Relaxed structures from a DFT study of these cases:
- tricarbonyl(cycloheptatriene)molybdenum adsorbed on a full inhibitor layer of trimethoxy(propyl)silane (bound by Si(nPr)(OMe)3 + H* → SiC5H13O2* + CH4O; 2.8 per nm²) on amorphous SiO2 with 4.1 OH per nm²
- the reaction [C5H13O2Si]* + Mo(cht)(CO)3 → [C5H13O2Si]Mo(cht)(CO)2* + CO (Mo(cht)(CO)3 = tricarbonyl(cycloheptatriene)molybdenum) at a full inhibitor layer of trimethoxy(propyl)silane (bound by Si(nPr)(OMe)3 + H* → SiC5H13O2* + CH4O; 2.8 per nm²) on amorphous SiO2 with 4.1 OH per nm²
- the reaction O-H* + Mo(cht)(CO)3 → O-Mo(CO)3(cht·H)* (Mo(cht)(CO)3 = tricarbonyl(cycloheptatriene)molybdenum) at a full inhibitor layer of trimethoxy(propyl)silane (bound by Si(nPr)(OMe)3 + H* → SiC5H13O2* + CH4O; 2.8 per nm²) on amorphous SiO2 with 4.1 OH per nm²
- the reaction Mo(cht)(CO)3 → Mo(cht)(CO)2* + CO (Mo(cht)(CO)3 = tricarbonyl(cycloheptatriene)molybdenum) at a full inhibitor layer of trimethoxy(propyl)silane (bound by Si(nPr)(OMe)3 + H* → SiC5H13O2* + CH4O; 2.8 per nm²) on amorphous SiO2 with 4.1 OH per nm²
- tricarbonyl(cycloheptatriene)molybdenum adsorbed on a full inhibitor layer of trimethoxy(propyl)silane (bound by Si(nPr)(OMe)3 + H* → SiC5H13O2* + CH4O; 2.8 per nm²), less one molecule per cell, on amorphous SiO2 with 4.1 OH per nm²
- the reaction Mo(cht)(CO)3 → Mo(cht)(CO)2* + CO (Mo(cht)(CO)3 = tricarbonyl(cycloheptatriene)molybdenum) at a full inhibitor layer of trimethoxy(propyl)silane (bound by Si(nPr)(OMe)3 + H* → SiC5H13O2* + CH4O; 2.8 per nm²), less one molecule per cell, on amorphous SiO2 with 4.1 OH per nm²
- the reaction O-H* + Mo(cht)(CO)3 → O-Mo(CO)3(cht·H)* (Mo(cht)(CO)3 = tricarbonyl(cycloheptatriene)molybdenum) at a full inhibitor layer of trimethoxy(propyl)silane (bound by Si(nPr)(OMe)3 + H* → SiC5H13O2* + CH4O; 2.8 per nm²), less one molecule per cell, on amorphous SiO2 with 4.1 OH per nm²
- the reaction [C5H13O2Si]* + Mo(cht)(CO)3 → [C5H13O2Si]Mo(cht)(CO)2* + CO (Mo(cht)(CO)3 = tricarbonyl(cycloheptatriene)molybdenum) at a full inhibitor layer of trimethoxy(propyl)silane (bound by Si(nPr)(OMe)3 + H* → SiC5H13O2* + CH4O; 2.8 per nm²), less one molecule per cell, on amorphous SiO2 with 4.1 OH per nm²

They can include metastable forms and reference structures, such as a clean host or a free molecule. Learned potentials proposed many of the starting structures, and made any amorphous part.

A slab (C20H60O68Si33), relaxed in r2SCAN+rVV10 with the first 34 atoms held:
181
Lattice="12.0481 0 0 -0.1842 12.0409 0 0 0 30" pbc="T T F"
H 6.495 8.504 6
H 1.397 2.37 6.221
H 5.891 4.253 6.189
H 11.44 11.547 6.235
O 0.269 11.591 6.618
O 0.771 2.226 6.933
O 8.161 3.645 7.092
H 10.633 4.226 7.212
Si 6.606 3.958 7.436
Si 6.571 8.685 7.449
Si 0.771 0.764 7.654
O 7.192 10.182 7.744
H 2.94 4.14 7.884
Si 9.444 3.98 8.027
O 5.941 2.668 8.148
O 7.549 7.546 8.092
O 5.076 8.57 8.086
O 2.237 0.405 8.21
O 6.488 5.182 8.481
O 9.145 0.083 8.704
O 11.695 0.874 8.784
O 9.067 5.368 8.81
O 3.884 10.753 8.875
O 9.703 2.679 8.951
Si 7.654 6.183 8.968
Si 7.948 10.878 9.001
Si 3.326 0.06 9.346
Si 10.2 1.178 9.301
Si 4.285 9.267 9.312
O 8.806 9.659 9.647
O 2.968 8.441 9.835
O 6.863 11.426 10.101
O 5.329 9.28 10.562
O 2.308 11.819 10.685
Si 3.024 4.303 9.329
O 3.043 5.897 9.468
O 4.474 1.16 9.663
Si 5.365 2.511 9.661
O 4.383 3.737 9.996
O 1.802 3.613 10.143
O 7.308 6.468 10.516
Si 2.855 7.024 10.58
O 6.56 2.623 10.764
O 10.341 1.087 10.904
Si 9.194 9.48 11.219
O 1.407 6.773 11.272
O 10.657 10.062 11.498
O 11.75 3.26 11.559
O 4.126 7.045 11.601
Si 1.32 3.326 11.664
O 9.023 7.964 11.724
Si 7.104 11.474 11.718
O 9.062 3.164 11.822
Si 10.483 2.334 11.925
Si 4.982 8.405 11.922
Si 7.6 2.427 11.987
Si 7.679 7.082 11.961
Si 1.988 0.307 12.12
O 7.946 0.857 12.054
O 8.157 10.338 12.103
O 1.991 1.939 12.204
O 0.292 11.873 12.34
O 6.415 7.961 12.522
O 1.736 4.578 12.64
Si 1.181 6.116 12.747
Si 11.387 10.666 12.808
O 5.883 11.292 12.769
O 4.007 9.277 12.872
O 7.993 5.933 13.023
O 2.718 11.626 13.242
O 0.222 9.412 13.323
O 10.727 1.851 13.433
O 11.733 6.074 13.367
O 7.048 2.814 13.454
H 9.356 3.865 13.66
O 1.929 7.215 13.7
Si 3.335 10.297 13.936
O 10.34 11.319 13.879
Si 1.11 8.504 14.326
Si 5.899 11.351 14.416
Si 10.242 0.76 14.529
H 5.363 4.874 14.471
Si 8.551 5.677 14.533
H 4.415 3.372 14.576
O 9.232 4.201 14.555
Si 7.308 1.976 14.847
H 3.62 4.934 14.836
O 6.154 0.838 14.885
O 8.699 1.129 14.861
Si 11.301 6.474 14.913
O 9.721 6.769 14.867
H 4.369 7.646 14.941
O 2.265 9.498 14.855
O 4.476 10.796 14.948
C 4.544 4.376 14.994
H 1.128 2.476 15.053
O 7.031 10.42 15.091
H 2.553 1.414 15.236
O 0.067 7.833 15.359
H 9.795 9.36 15.396
O 7.394 5.739 15.634
C 1.914 2.147 15.74
H 6.993 6.622 15.811
O 11.069 0.927 15.886
O 11.749 5.296 15.917
H 2.524 3.009 16.013
C 4.732 7.713 15.968
O 6.127 8.013 15.965
O 7.074 2.906 16.12
O 4.796 4.333 16.395
Si 6.89 9.407 16.385
H 4.591 6.746 16.453
H 4.161 8.476 16.499
C 9.604 9.476 16.461
H 9.618 10.539 16.712
O 0.364 11.063 16.676
O 8.357 8.882 16.813
O 1.366 1.609 16.933
Si 0.121 0.567 17.036
H 10.386 8.961 17.015
H 9.557 2.65 17.138
H 4.726 1.259 17.193
Si 5.905 3.408 17.165
H 9.105 4.356 17.163
H 2.25 6.783 17.201
H 2.248 10.497 17.347
H 0.99 9.242 17.358
C 1.19 10.297 17.543
Si 11.679 5.214 17.557
H 4.938 10.307 17.581
C 9.58 3.559 17.736
H 9.009 0.226 17.807
C 6.005 10.198 17.807
H 1.905 4.42 17.883
O 10.802 6.557 17.908
H 6.376 11.219 17.939
C 5.117 1.936 17.963
H 6.146 6.245 17.965
O 10.933 3.87 18.07
H 7.846 5.85 18.236
C 1.301 5.214 18.335
C 2.038 6.551 18.252
H 3.196 2.803 18.406
O 6.535 4.252 18.398
H 5.905 1.377 18.486
C 6.826 5.627 18.552
H 1.387 7.356 18.61
H 0.978 10.511 18.597
H 9.012 3.409 18.655
H 3.993 5.749 18.706
C 11.592 0.699 18.79
C 9.114 0.109 18.89
C 4.004 2.308 18.948
H 5.857 8.364 18.943
H 10.558 10.742 18.91
H 3.054 0.367 18.969
H 11.276 1.732 18.965
H 3.863 7.495 18.973
C 3.331 6.545 19.054
H 9.569 7.663 19.094
C 6.195 9.394 19.1
C 10.353 6.912 19.204
H 8.207 11.404 19.222
H 8.842 1.066 19.341
H 7.264 9.317 19.325
C 10.346 11.75 19.284
H 0.464 0.588 19.377
H 1.175 4.922 19.386
H 6.708 5.881 19.609
C 3.435 1.102 19.682
H 4.384 3.035 19.674
H 9.941 6.048 19.737
H 11.17 7.334 19.799
H 3.126 6.367 20.113
H 4.385 10.062 20.089
H 4.2 0.615 20.29
H 2.612 1.389 20.342
C 5.457 9.994 20.288
H 10.397 11.681 20.375
H 5.814 11.007 20.493
H 5.597 9.398 21.191

A slab (C30H68MoO71Si33), relaxed in r2SCAN+rVV10 with the first 34 atoms held:
203
Lattice="12.0481 0 0 -0.1842 12.0409 0 0 0 32.5" pbc="T T F"
H 6.495 8.504 6
H 1.397 2.37 6.221
H 5.891 4.253 6.189
H 11.44 11.547 6.236
O 0.269 11.591 6.618
O 0.771 2.226 6.933
O 8.161 3.645 7.092
H 10.633 4.226 7.212
Si 6.606 3.958 7.436
Si 6.571 8.685 7.449
Si 0.771 0.764 7.654
O 7.192 10.182 7.744
H 2.94 4.14 7.884
Si 9.444 3.98 8.027
O 5.941 2.668 8.148
O 7.549 7.546 8.092
O 5.076 8.57 8.086
O 2.237 0.405 8.21
O 6.488 5.182 8.481
O 9.145 0.083 8.704
O 11.695 0.874 8.784
O 9.067 5.368 8.81
O 3.884 10.753 8.875
O 9.703 2.679 8.951
Si 7.654 6.183 8.968
Si 7.948 10.878 9.001
Si 3.326 0.06 9.347
Si 10.2 1.178 9.301
Si 4.285 9.267 9.312
O 8.806 9.659 9.647
O 2.968 8.441 9.835
O 6.863 11.426 10.101
O 5.329 9.28 10.562
O 2.308 11.819 10.685
Si 3.017 4.307 9.332
O 3.002 5.899 9.501
O 4.472 1.166 9.665
Si 5.364 2.518 9.661
O 4.384 3.749 9.99
O 1.803 3.595 10.139
O 7.305 6.468 10.515
Si 2.833 7.035 10.608
O 6.563 2.643 10.76
O 10.358 1.088 10.9
Si 9.2 9.479 11.216
O 1.399 6.783 11.342
O 10.678 10.031 11.482
O 11.765 3.275 11.576
O 4.115 7.061 11.619
Si 1.337 3.326 11.667
O 9.019 7.964 11.724
Si 7.116 11.484 11.718
O 9.086 3.173 11.801
Si 10.501 2.336 11.92
Si 4.977 8.42 11.927
O 7.957 0.873 12.025
Si 7.621 2.444 11.969
Si 7.674 7.085 11.959
Si 1.989 0.309 12.118
O 8.178 10.354 12.1
O 1.996 1.938 12.208
O 0.294 11.866 12.32
O 6.413 7.969 12.519
O 1.788 4.569 12.639
Si 1.222 6.096 12.82
Si 11.412 10.641 12.785
O 5.909 11.306 12.785
O 4.012 9.311 12.87
O 7.99 5.934 13.022
O 2.714 11.646 13.25
O 0.276 9.401 13.291
O 10.742 1.83 13.42
O 7.098 2.84 13.443
O 11.823 5.968 13.546
H 9.408 3.886 13.619
O 1.971 7.214 13.75
Si 3.343 10.326 13.944
O 10.359 11.281 13.854
Si 1.145 8.516 14.333
H 5.488 4.706 14.377
Si 5.899 11.4 14.432
Si 10.246 0.722 14.495
H 4.447 3.266 14.526
O 9.329 4.233 14.515
Si 8.6 5.684 14.513
H 4.889 7.596 14.585
H 3.753 4.886 14.718
O 8.696 1.078 14.793
Si 7.346 1.982 14.826
O 9.736 6.818 14.827
O 6.138 0.9 14.864
C 4.638 4.274 14.909
O 2.285 9.518 14.872
H 0.937 2.86 14.992
Si 11.307 6.511 15.023
O 4.476 10.839 14.951
O 7.016 10.5 15.159
H 9.48 9.299 15.334
H 2.312 1.778 15.353
O 0.078 7.892 15.367
O 7.475 5.728 15.648
C 5.01 7.657 15.666
C 1.674 2.577 15.751
O 11.046 0.874 15.862
H 7.154 6.634 15.873
H 2.3 3.44 15.978
O 6.348 8.046 15.983
O 7.196 2.909 16.114
H 4.835 6.67 16.092
H 4.282 8.358 16.074
O 11.59 5.499 16.243
O 4.872 4.265 16.31
C 9.589 9.467 16.405
Si 6.88 9.526 16.487
H 9.968 10.479 16.565
O 0.793 11.526 16.73
H 3.027 5.685 16.84
H 10.293 8.751 16.814
O 1.029 2.177 16.954
H 10.328 3.375 17.043
Si 0.104 0.837 17.055
Si 5.994 3.407 17.131
O 8.355 9.297 17.093
H 2.051 7.098 17.17
H 2.338 10.268 17.193
H 9.002 0.173 17.336
H 4.959 1.184 17.266
H 9.045 4.58 17.287
H 2.719 11.992 17.378
C 1.944 11.231 17.516
C 2.521 6.226 17.641
H 0.358 8.914 17.639
H 4.724 9.949 17.568
C 9.766 3.937 17.788
H 6.219 6.272 17.788
C 5.771 10.127 17.841
Si 11.796 5.709 17.877
C 5.29 1.935 17.993
H 5.857 11.211 17.97
H 1.665 4.248 18.074
O 6.596 4.306 18.333
C 1.483 5.3 18.311
O 11.371 7.235 18.253
H 4.261 7.4 18.258
C 8.967 0.216 18.426
H 7.845 5.954 18.426
H 6.134 1.477 18.529
H 3.227 2.403 18.454
H 9.239 3.258 18.45
C 6.789 5.695 18.512
O 10.662 4.728 18.605
C 0.153 8.351 18.552
H 1.697 11.172 18.582
H 8.665 1.232 18.691
C 3.538 6.696 18.671
C 11.434 0.839 18.755
H 10.398 10.878 18.755
H 7.999 11.578 18.763
H 11.113 1.859 18.994
C 4.168 2.253 18.993
H 1.086 8.044 19.023
H 6.141 8.323 18.983
H 4.085 5.84 19.072
C 10.117 11.889 19.064
C 6.098 9.403 19.158
H 11.67 8.991 19.257
H 0.232 0.66 19.43
H 1.587 5.373 19.393
H 4.376 3.197 19.508
H 6.444 5.962 19.513
H 3.038 7.182 19.513
H 7.105 9.682 19.477
H 3.846 0.185 19.554
C 4.004 1.153 20.033
C 9.109 7.881 20.003
H 4.083 9.468 19.964
H 7.869 3.715 20.069
H 9.987 11.833 20.15
C 5.107 9.694 20.275
O 9.624 8.73 20.543
H 4.909 1.07 20.641
H 9.074 1.778 20.635
H 5.14 10.745 20.564
H 3.164 1.349 20.698
C 0.378 3.61 20.822
O 1.372 3.012 20.874
C 8.471 3.758 20.972
Mo 10.757 4.61 20.977
C 11.932 6.117 21.124
H 7.818 5.784 21.18
H 5.323 9.094 21.161
C 9.177 2.625 21.301
O 0.607 7.024 21.272
C 8.495 5.048 21.591
H 10.432 1.451 22.545
C 9.868 2.382 22.616
C 9.356 5.504 22.606
C 10.834 3.505 22.927
H 9.258 6.555 22.861
C 10.44 4.826 23.217
H 9.136 2.25 23.425
H 11.776 3.204 23.374
H 11.101 5.44 23.818

A slab (C29H68MoO70Si33), relaxed in r2SCAN+rVV10 with the first 34 atoms held:
201
Lattice="12.0481 0 0 -0.1842 12.0409 0 0 0 32.5" pbc="T T F"
H 6.495 8.504 6
H 1.397 2.37 6.221
H 5.891 4.253 6.189
H 11.44 11.547 6.236
O 0.269 11.591 6.618
O 0.771 2.226 6.933
O 8.161 3.645 7.092
H 10.633 4.226 7.212
Si 6.606 3.958 7.436
Si 6.571 8.685 7.449
Si 0.771 0.764 7.654
O 7.192 10.182 7.744
H 2.94 4.14 7.884
Si 9.444 3.98 8.027
O 5.941 2.668 8.148
O 7.549 7.546 8.092
O 5.076 8.57 8.086
O 2.237 0.405 8.21
O 6.488 5.182 8.481
O 9.145 0.083 8.704
O 11.695 0.874 8.784
O 9.067 5.368 8.81
O 3.884 10.753 8.875
O 9.703 2.679 8.951
Si 7.654 6.183 8.968
Si 7.948 10.878 9.001
Si 3.326 0.06 9.347
Si 10.2 1.178 9.301
Si 4.285 9.267 9.312
O 8.806 9.659 9.647
O 2.968 8.441 9.835
O 6.863 11.426 10.101
O 5.329 9.28 10.562
O 2.308 11.819 10.685
Si 3.018 4.306 9.33
O 3.009 5.898 9.494
O 4.471 1.165 9.665
Si 5.362 2.517 9.658
O 4.383 3.747 9.991
O 1.803 3.592 10.133
O 7.312 6.463 10.52
Si 2.834 7.033 10.601
O 6.565 2.64 10.75
O 10.356 1.091 10.901
Si 9.2 9.481 11.217
O 1.394 6.779 11.322
O 10.674 10.036 11.492
O 11.762 3.278 11.566
O 4.113 7.058 11.615
Si 1.334 3.324 11.661
O 9.019 7.967 11.726
Si 7.114 11.485 11.718
O 9.079 3.178 11.797
Si 10.496 2.344 11.916
Si 4.976 8.416 11.925
O 7.953 0.875 12.028
Si 7.616 2.445 11.963
Si 7.676 7.084 11.965
Si 1.989 0.306 12.12
O 8.175 10.354 12.101
O 1.991 1.935 12.204
O 0.298 11.857 12.33
O 6.411 7.965 12.519
O 1.786 4.569 12.628
Si 1.214 6.096 12.8
Si 11.399 10.648 12.801
O 5.905 11.304 12.783
O 4.009 9.308 12.867
O 7.998 5.948 13.041
O 0.234 9.399 13.336
O 2.718 11.643 13.251
O 10.735 1.851 13.42
O 7.076 2.848 13.428
O 11.811 5.969 13.516
H 9.376 3.884 13.625
O 1.962 7.216 13.727
Si 3.341 10.318 13.945
O 10.343 11.31 13.852
Si 1.135 8.503 14.342
H 5.463 4.743 14.387
Si 5.895 11.404 14.429
Si 10.233 0.749 14.498
H 4.386 3.323 14.454
O 9.286 4.213 14.527
Si 8.588 5.681 14.538
H 4.811 7.724 14.625
H 3.724 4.95 14.691
O 8.683 1.108 14.798
Si 7.324 1.999 14.816
O 6.124 0.907 14.852
H 0.909 2.792 14.918
C 4.589 4.311 14.88
O 9.751 6.779 14.873
O 2.281 9.508 14.867
Si 11.325 6.463 15.02
O 4.478 10.829 14.952
H 9.476 9.392 15.226
O 7.024 10.522 15.16
H 2.345 1.798 15.298
O 0.102 7.838 15.387
C 1.668 2.574 15.676
O 7.451 5.742 15.663
C 4.989 7.713 15.7
O 11.03 0.905 15.866
H 2.248 3.478 15.866
H 7.13 6.651 15.875
O 6.343 8.068 15.975
O 7.149 2.936 16.094
H 4.825 6.701 16.064
O 11.648 5.382 16.175
H 4.29 8.392 16.188
O 4.784 4.241 16.286
C 9.62 9.491 16.301
Si 6.922 9.529 16.476
H 9.99 10.496 16.517
H 10.348 8.762 16.631
O 0.75 11.517 16.718
O 1.062 2.181 16.9
H 10.086 3.472 16.866
Si 0.113 0.862 17.037
H 3.083 6.071 16.978
O 8.414 9.254 17.016
Si 5.928 3.404 17.099
H 4.999 1.136 17.23
H 1.84 7.282 17.201
H 2.133 10.12 17.293
H 2.74 11.789 17.273
H 9.047 0.121 17.431
H 8.999 4.713 17.533
C 1.878 11.157 17.512
C 2.423 6.515 17.726
H 4.827 10.055 17.661
C 9.714 3.928 17.782
Si 11.805 5.592 17.813
H 5.741 6.209 17.84
C 5.896 10.136 17.89
C 5.286 1.903 17.959
H 1.844 4.41 17.991
O 11.157 7.061 18.077
H -0.105 8.963 18.08
H 6.077 11.202 18.061
O 6.515 4.338 18.287
C 1.516 5.406 18.305
H 7.462 6.179 18.278
H 3.203 2.26 18.425
H 9.222 3.18 18.395
H 3.903 7.96 18.414
C 9.039 0.162 18.522
H 6.157 1.491 18.491
O 10.82 4.465 18.548
C 6.482 5.736 18.484
H 1.664 11.249 18.582
C 11.482 0.901 18.751
H 8.694 1.161 18.797
C 3.244 7.188 18.817
C 11.657 8.18 18.789
H 10.541 10.907 18.828
H 8.12 11.483 18.88
H 11.125 1.915 18.96
C 4.15 2.145 18.962
H 6.05 8.268 18.967
C 10.224 11.912 19.124
C 6.231 9.329 19.159
H 3.858 6.457 19.346
H 0.305 0.79 19.41
H 1.593 5.398 19.391
H 0.468 7.922 19.405
H 10.866 8.56 19.439
H 7.302 9.409 19.365
H 3.967 0.046 19.469
H 4.307 3.087 19.498
H 6.217 5.929 19.526
H 2.597 7.658 19.561
H 7.955 4.279 19.866
C 4.044 1.012 19.973
H 4.362 9.698 20.201
H 10.127 11.884 20.215
C 5.437 9.762 20.382
H 4.94 0.977 20.598
H 3.181 1.135 20.626
H 8.612 2.166 20.623
H 5.663 10.796 20.649
O 1.545 2.926 20.733
C 0.511 3.461 20.817
C 8.469 4.292 20.818
Mo 10.876 4.374 20.936
H 8.301 6.387 20.867
C 8.954 3.004 21.22
C -0.006 5.907 21.208
H 5.668 9.132 21.244
C 8.664 5.519 21.406
O 0.702 6.769 21.544
C 9.899 2.696 22.215
H 10.198 1.654 22.271
C 9.116 5.7 22.829
C 10.612 3.595 23.05
H 9.259 6.763 23.026
C 10.438 4.991 23.051
H 8.349 5.345 23.53
H 11.436 3.171 23.612
H 11.167 5.539 23.638

A slab (C25H56MoO69Si32), relaxed in r2SCAN+rVV10 with the first 34 atoms held:
183
Lattice="12.0481 0 0 -0.1842 12.0409 0 0 0 30" pbc="T T F"
H 6.495 8.504 6
H 1.397 2.37 6.221
H 5.891 4.253 6.189
H 11.44 11.547 6.236
O 0.269 11.591 6.618
O 0.771 2.226 6.933
O 8.161 3.645 7.092
H 10.633 4.226 7.212
Si 6.606 3.958 7.436
Si 6.571 8.685 7.449
Si 0.771 0.764 7.654
O 7.192 10.182 7.744
H 2.94 4.14 7.884
Si 9.444 3.98 8.027
O 5.941 2.668 8.148
O 7.549 7.546 8.092
O 5.076 8.57 8.086
O 2.237 0.405 8.21
O 6.488 5.182 8.481
O 9.145 0.083 8.704
O 11.695 0.874 8.784
O 9.067 5.368 8.81
O 3.884 10.753 8.875
O 9.703 2.679 8.951
Si 7.654 6.183 8.968
Si 7.948 10.878 9.001
Si 3.326 0.06 9.346
Si 10.2 1.178 9.301
Si 4.285 9.267 9.312
O 8.806 9.659 9.647
O 2.968 8.441 9.835
O 6.863 11.426 10.101
O 5.329 9.28 10.562
O 2.308 11.819 10.685
Si 3.007 4.304 9.328
O 3.015 5.898 9.481
O 4.469 1.162 9.66
Si 5.354 2.516 9.658
O 4.367 3.74 9.988
O 1.781 3.61 10.134
O 7.3 6.467 10.514
Si 2.848 7.029 10.588
O 6.532 2.63 10.768
O 10.359 1.112 10.903
Si 9.192 9.472 11.218
O 1.407 6.793 11.305
O 10.669 10.019 11.498
O 11.73 3.307 11.574
O 4.122 7.052 11.607
O 9.035 3.181 11.737
Si 1.299 3.332 11.656
O 9.011 7.957 11.733
Si 7.114 11.488 11.72
Si 10.449 2.382 11.919
Si 4.984 8.408 11.924
O 7.949 0.875 12.031
Si 7.601 2.448 11.968
Si 7.674 7.066 11.96
Si 1.981 0.308 12.114
O 8.171 10.35 12.101
O 1.958 1.938 12.193
O 0.298 11.839 12.327
O 6.413 7.946 12.526
O 1.751 4.574 12.634
Si 1.208 6.111 12.772
Si 11.406 10.629 12.798
O 5.914 11.307 12.8
O 4.019 9.293 12.874
O 7.992 5.894 13.007
O 2.716 11.642 13.244
O 0.245 9.378 13.325
O 10.73 1.833 13.403
O 7.051 2.814 13.446
O 11.771 6.059 13.424
O 1.96 7.198 13.737
Si 3.343 10.318 13.933
O 10.373 11.281 13.878
Si 1.144 8.496 14.34
O 9.387 4.173 14.436
Si 5.916 11.355 14.447
Si 10.242 0.733 14.478
Si 8.633 5.615 14.463
H 0.899 2.705 14.718
H 4.782 7.297 14.676
O 8.691 1.049 14.789
Si 7.34 1.964 14.82
O 9.709 6.794 14.818
O 6.181 0.835 14.948
Si 11.294 6.514 14.932
O 2.287 9.502 14.862
O 4.473 10.822 14.949
H 2.411 1.853 15.134
H 10.092 4.046 15.082
O 7.012 10.382 15.127
H 9.673 9.323 15.342
O 0.093 7.837 15.386
C 1.684 2.598 15.473
H 2.187 3.561 15.582
O 7.497 5.531 15.608
C 4.958 7.539 15.725
O 11.032 0.946 15.857
H 7.087 6.384 15.884
O 6.335 7.878 15.911
H 7.238 3.87 16.023
O 11.582 5.32 15.996
H 4.301 8.358 16.018
O 7.201 2.895 16.117
H 4.732 6.665 16.336
Si 6.909 9.344 16.406
C 9.61 9.546 16.405
H 9.677 10.627 16.543
O 0.822 11.577 16.614
O 1.129 2.239 16.733
H 2.284 6.144 16.67
Si 0.188 0.92 16.945
H 10.438 9.06 16.917
O 8.397 9.045 16.959
H 2.551 10.549 16.993
H 5.196 1.78 17.107
H 4.849 10.265 17.361
C 1.822 11.149 17.534
H 9.026 3.154 17.677
Si 11.568 5.38 17.655
H 9.156 0.339 17.766
H 3.307 3.047 17.791
C 2.288 6.179 17.767
H 2.864 8.272 17.849
C 5.839 10.014 17.759
H 8.823 4.906 17.872
O 10.79 6.792 17.918
H 1.121 8.006 17.905
H 2.337 11.998 17.996
C 4.916 1.552 18.133
H 1.499 4.177 18.102
O 6.145 5.591 18.135
H 3.28 5.834 18.079
H 6.275 10.969 18.085
H 4.601 0.502 18.159
C 2.085 7.613 18.238
C 9.311 4.017 18.281
O 10.732 4.141 18.29
C 1.232 5.217 18.32
H 1.378 10.536 18.325
H 7.063 1.934 18.522
C 3.795 2.462 18.559
H 5.254 8.123 18.632
C 11.707 0.943 18.716
H 10.865 10.908 18.664
C 9.306 0.125 18.829
C 5.76 4.86 18.943
C 6.115 1.764 19.018
H 11.28 1.92 18.958
H 9.549 7.978 19.016
C 5.69 9.072 18.961
H 8.462 11.339 19.102
C 10.577 11.85 19.143
C 10.361 7.27 19.187
H 0.596 0.883 19.284
H 8.962 3.868 19.307
H 2.122 7.666 19.329
H 8.991 1.012 19.384
H 1.192 5.301 19.413
H 6.678 8.821 19.36
H 11.183 7.774 19.702
H 3.832 9.928 19.678
C 3.156 2.388 19.78
H 9.994 6.455 19.819
H 2.201 2.892 19.878
C 4.826 9.677 20.061
H 10.674 11.68 20.22
Mo 5.096 3.608 20.308
C 6.137 1.5 20.372
H 5.272 10.599 20.442
H 7.105 1.433 20.858
H 4.696 8.987 20.897
C 3.687 1.838 20.996
C 3.969 5.067 20.996
C 5.008 1.45 21.26
O 3.335 5.947 21.397
C 6.475 4.316 21.522
H 3.015 1.833 21.846
O 7.266 4.761 22.238
H 5.225 1.182 22.287
